Relaxed crystal structures

La3Sc2Al3O12 (Ia-3d), relaxed in r2SCAN:
{"group": "Ia-3d", "cell": {"a": 12.723}, "sites": [["La", "24c", 0.125, 0, 0.25], ["Sc", "16a", 0, 0, 0], ["Al", "24d", 0.375, 0, 0.25], ["O", "96h", 0.035, 0.0509, 0.6547]]}

Nd3Sc2Al3O12 (Ia-3d), relaxed in r2SCAN:
{"group": "Ia-3d", "cell": {"a": 12.586}, "sites": [["Nd", "24c", 0.125, 0, 0.25], ["Sc", "16a", 0, 0, 0], ["Al", "24d", 0.375, 0, 0.25], ["O", "96h", 0.0341, 0.0533, 0.6553]]}
